Relaxed structures from a DFT study of the reaction H2O* + O* → 2 OH* on Mo(110) precovered with 10.7 O per nm²

They can include metastable forms and reference structures, such as a clean host or a free molecule. Learned potentials proposed many of the starting structures, and made any amorphous part.

A slab (Mo64O12), relaxed in rev-vdW-DF2 with the first 32 atoms held:
76
Lattice="10.9074 0 0 -3.6358 10.2836 0 0 0 22.5" pbc="T T F"
Mo 0 0 6
Mo 2.727 0 6
Mo 5.454 0 6
Mo 8.181 0 6
Mo -0.909 2.571 6
Mo 1.818 2.571 6
Mo 4.545 2.571 6
Mo 7.272 2.571 6
Mo -1.818 5.142 6
Mo 0.909 5.142 6
Mo 3.636 5.142 6
Mo 6.363 5.142 6
Mo -2.727 7.713 6
Mo 0 7.713 6
Mo 2.727 7.713 6
Mo 5.454 7.713 6
Mo 0.909 1.285 8.226
Mo 3.636 1.285 8.226
Mo 6.363 1.285 8.226
Mo 9.089 1.285 8.226
Mo 0 3.856 8.226
Mo 2.727 3.856 8.226
Mo 5.454 3.856 8.226
Mo 8.181 3.856 8.226
Mo -0.909 6.427 8.226
Mo 1.818 6.427 8.226
Mo 4.545 6.427 8.226
Mo 7.272 6.427 8.226
Mo -1.818 8.998 8.226
Mo 0.909 8.998 8.226
Mo 3.636 8.998 8.226
Mo 6.363 8.998 8.226
Mo 9.082 5.129 10.415
Mo 0.001 7.711 10.433
Mo 5.486 0.017 10.453
Mo -0.876 2.558 10.464
Mo 1.844 2.555 10.47
Mo 4.542 2.578 10.479
Mo 7.29 2.565 10.461
Mo 0.897 5.145 10.499
Mo 3.639 5.126 10.475
Mo 6.352 5.114 10.457
Mo -2.688 7.67 10.458
Mo 2.731 7.697 10.487
Mo 5.498 7.678 10.493
Mo -3.565 10.237 10.501
Mo -0.87 10.28 10.478
Mo 4.597 10.265 10.487
Mo 8.218 3.694 12.64
Mo -0.06 3.834 12.582
Mo 9.195 1.15 12.663
Mo 3.744 1.306 12.737
Mo 6.472 1.266 12.72
Mo 5.477 3.771 12.732
Mo 2.698 3.873 12.743
Mo 7.243 6.148 12.662
Mo -1.049 6.357 12.667
Mo 4.524 6.412 12.742
Mo 1.737 6.479 12.656
Mo 6.657 8.8 12.743
Mo 3.812 8.996 12.662
Mo -1.518 9.053 12.688
Mo 1.189 9.119 12.704
Mo 0.963 1.262 12.761
O 0.265 7.558 13.692
O -2.67 7.65 13.694
O 10.496 0.235 13.873
O 2.335 0.34 13.924
O 7.811 0.302 13.875
O 6.901 2.893 13.915
O 1.197 2.973 13.862
O 4.027 2.953 13.933
O 5.863 5.428 13.918
O 3.01 5.592 13.87
O 5.067 8.044 13.864
O 5.083 0.358 13.951
